Relaxed crystal structures

PbNd2Si2Se8 (Cc), relaxed in r2SCAN+rVV10:
{"group": "Cc", "cell": {"a": 15.981, "b": 9.42, "c": 10.562, "beta": 118.62}, "sites": [["Pb", "4a", 0, 0.079, 0], ["Nd", "4a", 0.1673, 0.4421, 0.4843], ["Nd", "4a", 0.3232, 0.0979, -0.009], ["Si", "4a", 0.0775, 0.2649, 0.7195], ["Si", "4a", 0.2562, 0.2372, 0.2611], ["Se", "4a", 0.097, 0.0479, 0.8232], ["Se", "4a", 0.1076, 0.3292, 0.1709], ["Se", "4a", 0.228, 0.3521, 0.7966], ["Se", "4a", 0.2547, 0.0091, 0.1923], ["Se", "4a", 0.3273, 0.2404, 0.5067], ["Se", "4a", 0.3343, 0.3726, 0.1717], ["Se", "4a", 0.4936, 0.0908, 0.2878], ["Se", "4a", 0.4989, 0.2371, 0.9735]]}

CsPbBSe3 (P63/mmc), relaxed in r2SCAN+rVV10:
{"group": "P6_3/mmc", "cell": {"a": 7.392, "c": 7.888}, "sites": [["Cs", "2c", "1/3", "2/3", 0.25], ["Pb", "2a", 0, 0, 0], ["B", "2d", "1/3", "2/3", 0.75], ["Se", "6h", 0.8197, 0.6394, 0.25]]}

CsPbBSe3 (P213), relaxed in r2SCAN+rVV10:
{"group": "P2_13", "cell": {"a": 9.085}, "sites": [["Cs", "4a", 0.3204, 0.3204, 0.3204], ["Pb", "4a", 0.036, 0.036, 0.036], ["B", "4a", 0.7245, 0.7245, 0.7245], ["Se", "12b", 0.8005, 0.5537, 0.8308]]}

CsSrBSe3 (P213), no spin, relaxed in r2SCAN+rVV10:
{"group": "P2_13", "cell": {"a": 9.571}, "sites": [["Cs", "4a", 0.3591, 0.3591, 0.3591], ["Sr", "4a", 0.0935, 0.0935, 0.0935], ["B", "4a", 0.6821, 0.6821, 0.6821], ["Se", "12b", 0.8142, 0.5258, 0.7067]]}

CsPb2BSe4 (R3), relaxed in r2SCAN+rVV10:
{"group": "R3", "cell": {"a": 12.89, "c": 15.964}, "sites": [["Cs", "9b", 0.6151, 0.7491, 0.5599], ["Pb", "9b", 0.7855, 0.118, 0.6645], ["Pb", "3a", 0, 0, 0.0467], ["Pb", "3a", 0, 0, 0.3824], ["Pb", "3a", 0, 0, 0.6578], ["B", "9b", 0.3466, 0.19, 0.421], ["Se", "9b", 0.0673, 0.8547, 0.7427], ["Se", "9b", 0.2009, 0.1525, 0.4879], ["Se", "9b", 0.8735, 0.6488, 0.3025], ["Se", "9b", 0.1518, 0.9568, 0.1482]]}

Cs2Pb5B4Se12 (P1), relaxed in r2SCAN+rVV10:
{"group": "P1", "cell": {"a": 8.827, "b": 8.95, "c": 8.96, "alpha": 89.24, "beta": 89.33, "gamma": 88.19}, "sites": [["Pb", "1a", 0.42, 0.33, 0.37], ["Cs", "1a", 0.2285, 0.6444, 0.8147], ["Cs", "1a", 0.7512, 0.7696, 0.1663], ["Pb", "1a", 0.0897, 0.0005, 0.0115], ["Pb", "1a", 0.5382, 0.9243, 0.5276], ["Pb", "1a", 1.0032, 0.4505, 0.4686], ["Pb", "1a", 0.5908, 0.411, 0.9465], ["B", "1a", 0.7884, 0.6677, 0.7152], ["B", "1a", 0.817, 0.2088, 0.1997], ["B", "1a", 0.3351, 0.1693, 0.7469], ["B", "1a", 0.2791, 0.6995, 0.2645], ["Se", "1a", 0.8671, 0.4879, 0.8178], ["Se", "1a", 0.8978, 0.7425, 0.5405], ["Se", "1a", 0.61, 0.7761, 0.7944], ["Se", "1a", 0.7313, 0.3926, 0.2967], ["Se", "1a", 0.3912, 0.6334, 0.4458], ["Se", "1a", 0.5233, 0.2598, 0.6663], ["Se", "1a", 0.2441, 0.0142, 0.6332], ["Se", "1a", 0.7219, 0.1348, 0.0233], ["Se", "1a", 0.1231, 0.5721, 0.1911], ["Se", "1a", 0.3499, 0.8796, 0.1683], ["Se", "1a", 0.2556, 0.2485, 0.9334], ["Se", "1a", 0.9941, 0.1143, 0.2887]]}

Cs4Pb4B4Se13 (P1), no spin, relaxed in r2SCAN+rVV10:
{"group": "P1", "cell": {"a": 8.835, "b": 9.672, "c": 9.485, "alpha": 95.5, "beta": 90.36, "gamma": 88.92}, "sites": [["Cs", "1a", 0.3204, 0.3204, 0.3204], ["Cs", "1a", 0.1478, 0.6403, 0.7618], ["Cs", "1a", 0.6455, 0.8206, 0.1291], ["Cs", "1a", 0.8007, 0.1632, 0.6844], ["Pb", "1a", 0.011, 0.0352, 0.0391], ["Pb", "1a", 0.4327, 0.9629, 0.5234], ["Pb", "1a", 0.963, 0.562, 0.3706], ["Pb", "1a", 0.4822, 0.4287, 0.9666], ["B", "1a", 0.7015, 0.7304, 0.6283], ["B", "1a", 0.7426, 0.2836, 0.1944], ["B", "1a", 0.2394, 0.1936, 0.7809], ["B", "1a", 0.2102, 0.7925, 0.2407], ["Se", "1a", 0.7416, 0.5289, 0.641], ["Se", "1a", 0.768, 0.5153, 0.8874], ["Se", "1a", 0.8098, 0.8115, 0.4807], ["Se", "1a", 0.5592, 0.8334, 0.7544], ["Se", "1a", 0.6833, 0.4763, 0.2534], ["Se", "1a", 0.3143, 0.7092, 0.3956], ["Se", "1a", 0.3981, 0.2975, 0.6939], ["Se", "1a", 0.1737, 0.0146, 0.6912], ["Se", "1a", 0.6212, 0.1821, 0.0478], ["Se", "1a", 0.0495, 0.6946, 0.1325], ["Se", "1a", 0.2775, 0.9695, 0.1827], ["Se", "1a", 0.1367, 0.2798, 0.9495], ["Se", "1a", 0.9087, 0.1934, 0.29]]}

Cs12Pb12B12Se37 (P1), relaxed in r2SCAN+rVV10:
{"group": "P1", "cell": {"a": 9.077, "b": 27.64, "c": 9.169, "alpha": 91.67, "beta": 90.23, "gamma": 89.37}, "sites": [["Cs", "1a", 0.347, 0.4401, 0.335], ["Cs", "1a", 0.247, 0.5662, 0.7622], ["Cs", "1a", 0.709, 0.6239, 0.1235], ["Cs", "1a", 0.8397, 0.3997, 0.6979], ["Cs", "1a", 0.3439, 0.1137, 0.3044], ["Cs", "1a", 0.1998, 0.2323, 0.8165], ["Cs", "1a", 0.6955, 0.2747, 0.1802], ["Cs", "1a", 0.8449, 0.0675, 0.6588], ["Cs", "1a", 0.3531, 0.7875, 0.2732], ["Cs", "1a", 0.2076, 0.9035, 0.7857], ["Cs", "1a", 0.708, 0.9498, 0.1469], ["Cs", "1a", 0.8608, 0.7375, 0.6303], ["Pb", "1a", 0.0509, 0.3499, 0.0419], ["Pb", "1a", 0.5002, 0.6666, 0.4853], ["Pb", "1a", 1.0108, 0.5268, 0.372], ["Pb", "1a", 0.5261, 0.4849, 0.9913], ["Pb", "1a", 0.0634, 0.0206, 0.0125], ["Pb", "1a", 0.4847, 0.3243, 0.5383], ["Pb", "1a", 0.9854, 0.1845, 0.4558], ["Pb", "1a", 0.5594, 0.1607, 0.9506], ["Pb", "1a", 0.0738, 0.6914, -0.0135], ["Pb", "1a", 0.4897, 0.9971, 0.5102], ["Pb", "1a", 0.9922, 0.8564, 0.4235], ["Pb", "1a", 0.5676, 0.8319, 0.9157], ["B", "1a", 0.7747, 0.5908, 0.6415], ["B", "1a", 0.7843, 0.4302, 0.2183], ["B", "1a", 0.2921, 0.4107, 0.7782], ["B", "1a", 0.2655, 0.6078, 0.2148], ["B", "1a", 0.7454, 0.2466, 0.7201], ["B", "1a", 0.8009, 0.0985, 0.2081], ["B", "1a", 0.3001, 0.0825, 0.7581], ["B", "1a", 0.2402, 0.2628, 0.274], ["B", "1a", 0.7527, 0.9183, 0.6874], ["B", "1a", 0.81, 0.7715, 0.176], ["B", "1a", 0.3113, 0.7511, 0.7314], ["B", "1a", 0.2527, 0.9348, 0.2447], ["Se", "1a", 0.8645, 0.5297, 0.7008], ["Se", "1a", 0.8139, 0.5137, 0.946], ["Se", "1a", 0.8726, 0.6149, 0.4707], ["Se", "1a", 0.6139, 0.6238, 0.7409], ["Se", "1a", 0.7264, 0.4952, 0.2899], ["Se", "1a", 0.3702, 0.5791, 0.3787], ["Se", "1a", 0.4631, 0.446, 0.7069], ["Se", "1a", 0.2178, 0.3545, 0.6684], ["Se", "1a", 0.6566, 0.3968, 0.0776], ["Se", "1a", 0.0951, 0.5765, 0.1239], ["Se", "1a", 0.3404, 0.6655, 0.1234], ["Se", "1a", 0.1838, 0.4359, 0.9488], ["Se", "1a", 0.9588, 0.3983, 0.3001], ["Se", "1a", 0.823, 0.1903, 0.8204], ["Se", "1a", 0.8505, 0.2718, 0.5531], ["Se", "1a", 0.5734, 0.2815, 0.7984], ["Se", "1a", 0.7212, 0.1536, 0.322], ["Se", "1a", 0.3483, 0.238, 0.4414], ["Se", "1a", 0.4691, 0.1176, 0.685], ["Se", "1a", 0.2249, 0.0267, 0.6469], ["Se", "1a", 0.6976, 0.0744, 0.0336], ["Se", "1a", 0.0716, 0.2272, 0.1952], ["Se", "1a", 0.3138, 0.3189, 0.1731], ["Se", "1a", 0.1955, 0.1073, 0.9311], ["Se", "1a", 0.973, 0.0633, 0.2798], ["Se", "1a", 0.8305, 0.8616, 0.7854], ["Se", "1a", 0.8563, 0.9435, 0.5198], ["Se", "1a", 0.5825, 0.9535, 0.7683], ["Se", "1a", 0.7297, 0.8274, 0.2853], ["Se", "1a", 0.3572, 0.9106, 0.4149], ["Se", "1a", 0.4792, 0.7855, 0.6526], ["Se", "1a", 0.2393, 0.6924, 0.6314], ["Se", "1a", 0.7083, 0.7465, 0.0017], ["Se", "1a", 0.084, 0.8996, 0.1647], ["Se", "1a", 0.3285, 0.9906, 0.1434], ["Se", "1a", 0.2041, 0.7787, 0.8986], ["Se", "1a", 0.981, 0.7367, 0.2512]]}

CsPbVSe4 (Pnma), relaxed in r2SCAN+rVV10:
{"group": "Pnma", "cell": {"a": 18.162, "b": 7.168, "c": 6.873}, "sites": [["Cs", "4c", 0.2137, 0.75, 0.4735], ["Pb", "4c", 0.0278, 0.25, 0.7768], ["V", "4c", 0.0907, 0.25, 0.2709], ["Se", "4c", 0.9717, 0.25, 0.3663], ["Se", "4c", 0.1668, 0.25, 0.534], ["Se", "8d", 0.1092, 0.5032, 0.0768]]}

Cs12Pb12B12Se37 (P1), relaxed in r2SCAN+rVV10:
{"group": "P1", "cell": {"a": 9.118, "b": 20.64, "c": 12.866, "alpha": 72.18, "beta": 89.73, "gamma": 89.38}, "sites": [["Cs", "1a", 0.347, 0.99, 0.34], ["Cs", "1a", 0.341, 0.33, 0.6632], ["Cs", "1a", 0.3203, 0.6516, 1.0103], ["Cs", "1a", 0.2336, 0.9425, 0.7963], ["Cs", "1a", 0.1974, 0.283, 0.104], ["Cs", "1a", 0.1946, 0.6134, 0.4535], ["Cs", "1a", 0.6961, 0.8745, 0.0874], ["Cs", "1a", 0.7012, 0.2192, 0.3851], ["Cs", "1a", 0.6884, 0.5329, 0.7352], ["Cs", "1a", 0.8342, 0.8224, 0.5446], ["Cs", "1a", 0.8409, 0.1626, 0.8531], ["Cs", "1a", 0.842, 0.493, 0.19], ["Pb", "1a", 0.0587, 0.9925, 0.0553], ["Pb", "1a", 0.0656, 0.3294, 0.3788], ["Pb", "1a", 0.0409, 0.6573, 0.7179], ["Pb", "1a", 0.4771, 0.1391, 0.6893], ["Pb", "1a", 0.4808, 0.4704, 0.0187], ["Pb", "1a", 0.4815, 0.7983, 0.3673], ["Pb", "1a", 0.9865, 0.0353, 0.4777], ["Pb", "1a", 0.9816, 0.3518, 0.8277], ["Pb", "1a", 0.976, 0.6879, 0.1669], ["Pb", "1a", 0.521, 0.8025, 0.8303], ["Pb", "1a", 0.5543, 0.1611, 0.1374], ["Pb", "1a", 0.5558, 0.494, 0.472], ["B", "1a", 0.7551, 0.0162, 0.7197], ["B", "1a", 0.7398, 0.328, 0.0628], ["B", "1a", 0.7398, 0.6586, 0.4064], ["B", "1a", 0.7927, 0.0168, 0.2492], ["B", "1a", 0.7981, 0.345, 0.5836], ["B", "1a", 0.7734, 0.6678, 0.928], ["B", "1a", 0.2872, 0.8051, 0.6119], ["B", "1a", 0.2936, 0.1399, 0.9397], ["B", "1a", 0.2974, 0.4763, 0.2691], ["B", "1a", 0.2474, 0.1665, 0.45], ["B", "1a", 0.2333, 0.4937, 0.7839], ["B", "1a", 0.245, 0.8254, 0.1322], ["Se", "1a", 0.8649, 0.9371, 0.7067], ["Se", "1a", 0.8101, 0.8371, 0.8465], ["Se", "1a", 0.8162, 0.2369, 0.0772], ["Se", "1a", 0.8169, 0.5687, 0.4135], ["Se", "1a", 0.8376, 0.0984, 0.6207], ["Se", "1a", 0.848, 0.4083, 0.9783], ["Se", "1a", 0.8454, 0.7403, 0.323], ["Se", "1a", 0.5966, 0.0123, 0.8208], ["Se", "1a", 0.5657, 0.3395, 0.1447], ["Se", "1a", 0.5694, 0.6672, 0.494], ["Se", "1a", 0.7155, 0.0454, 0.3703], ["Se", "1a", 0.7169, 0.3625, 0.7135], ["Se", "1a", 0.7084, 0.6967, 0.0527], ["Se", "1a", 0.6938, 0.0458, 0.1079], ["Se", "1a", 0.6953, 0.3784, 0.4441], ["Se", "1a", 0.6456, 0.6849, 0.8006], ["Se", "1a", 0.9591, 0.953, 0.2741], ["Se", "1a", 0.9711, 0.2866, 0.5976], ["Se", "1a", 0.954, 0.6145, 0.9374], ["Se", "1a", 0.46, 0.8625, 0.6046], ["Se", "1a", 0.4575, 0.2033, 0.9182], ["Se", "1a", 0.4685, 0.5349, 0.2533], ["Se", "1a", 0.2147, 0.7867, 0.4812], ["Se", "1a", 0.2171, 0.1157, 0.8151], ["Se", "1a", 0.2203, 0.4552, 0.1417], ["Se", "1a", 0.1738, 0.7738, 0.7472], ["Se", "1a", 0.1965, 0.1084, 0.0819], ["Se", "1a", 0.1929, 0.4468, 0.4081], ["Se", "1a", 0.3402, 0.0825, 0.5404], ["Se", "1a", 0.3449, 0.4142, 0.8702], ["Se", "1a", 0.3515, 0.7437, 0.2157], ["Se", "1a", 0.083, 0.1643, 0.354], ["Se", "1a", 0.0653, 0.4824, 0.6977], ["Se", "1a", 0.0733, 0.8191, 0.0463], ["Se", "1a", 0.3277, 0.2551, 0.4435], ["Se", "1a", 0.3043, 0.5846, 0.7729], ["Se", "1a", 0.3207, 0.9161, 0.1187]]}

CsPbVSe4 (P212121), relaxed in r2SCAN+rVV10:
{"group": "P2_12_12_1", "cell": {"a": 18.289, "b": 7.194, "c": 6.829}, "sites": [["Cs", "4a", 0.2127, 0.7383, 0.7329], ["Pb", "4a", 0.026, 0.2979, 0.0201], ["V", "4a", 0.0928, 0.2314, 0.521], ["Se", "4a", 0.9729, 0.2042, 0.6134], ["Se", "4a", 0.1663, 0.2351, 0.7903], ["Se", "4a", 0.1078, 0.4981, 0.3489], ["Se", "4a", 0.1159, 0.9926, 0.3155]]}

CsPbVSe4 (P213), no spin, relaxed in r2SCAN+rVV10:
{"group": "P2_13", "cell": {"a": 9.74}, "sites": [["Cs", "4a", 0.4322, 0.4322, 0.4322], ["Pb", "4a", 0.1097, 0.1097, 0.1097], ["V", "4a", 0.6971, 0.6971, 0.6971], ["Se", "4a", 0.8283, 0.8283, 0.8283], ["Se", "12b", 0.8008, 0.4871, 0.6647]]}

CsPbAsSe3 (P213), relaxed in r2SCAN:
{"group": "P2_13", "cell": {"a": 9.755}, "sites": [["Cs", "4a", 0.4535, 0.4535, 0.4535], ["Pb", "4a", 0.1116, 0.1116, 0.1116], ["As", "4a", 0.7131, 0.7131, 0.7131], ["Se", "12b", 0.8018, 0.4885, 0.6616]]}

CsPbAsSe3 (P213), relaxed in r2SCAN+rVV10:
{"group": "P2_13", "cell": {"a": 9.618}, "sites": [["Cs", "4a", 0.446, 0.446, 0.446], ["Pb", "4a", 0.1142, 0.1142, 0.1142], ["As", "4a", 0.7133, 0.7133, 0.7133], ["Se", "12b", 0.805, 0.4863, 0.6585]]}

CsPbVSe4 (P21/c), relaxed in r2SCAN+rVV10:
{"group": "P2_1/n", "cell": {"a": 6.904, "b": 18.23, "c": 7.205, "beta": 85.79}, "sites": [["Cs", "4e", 0.4775, 0.2145, 0.7407], ["Pb", "4e", 0.7682, 0.0278, 0.3136], ["V", "4e", 0.2755, 0.0914, 0.2522], ["Se", "4e", 0.3684, 0.971, 0.2713], ["Se", "4e", 0.5422, 0.1655, 0.2349], ["Se", "4e", 0.0817, 0.1172, 0.5144], ["Se", "4e", 0.093, 0.1039, 0.0097]]}

CsPbVSe4 (P212121), relaxed in r2SCAN+rVV10:
{"group": "P2_12_12_1", "cell": {"a": 9.779, "b": 7.165, "c": 12.542}, "sites": [["Cs", "4a", 0.623, 0.2531, 0.6564], ["Pb", "4a", 0.0007, 0.1774, 0.887], ["V", "4a", 0.2217, 0.2584, 0.6667], ["Se", "4a", 0.9816, 0.2769, 0.6625], ["Se", "4a", 0.2936, 0.2528, 0.8396], ["Se", "4a", 0.2926, 0.9996, 0.5847], ["Se", "4a", 0.3043, 0.5093, 0.5832]]}

CsPbVSe4 (P-1), relaxed in r2SCAN+rVV10:
{"group": "P-1", "cell": {"a": 6.924, "b": 7.211, "c": 9.607, "alpha": 89.54, "beta": 71.27, "gamma": 85.9}, "sites": [["Cs", "2i", 0.2786, 0.7513, 0.4295], ["Pb", "2i", 0.7422, 0.3152, 0.0559], ["V", "2i", 0.1935, 0.2558, 0.1824], ["Se", "2i", 0.3948, 0.2705, 0.9414], ["Se", "2i", 0.3924, 0.2414, 0.3311], ["Se", "2i", 0.977, 0.5186, 0.2341], ["Se", "2i", 0.9999, 0.0142, 0.2063]]}
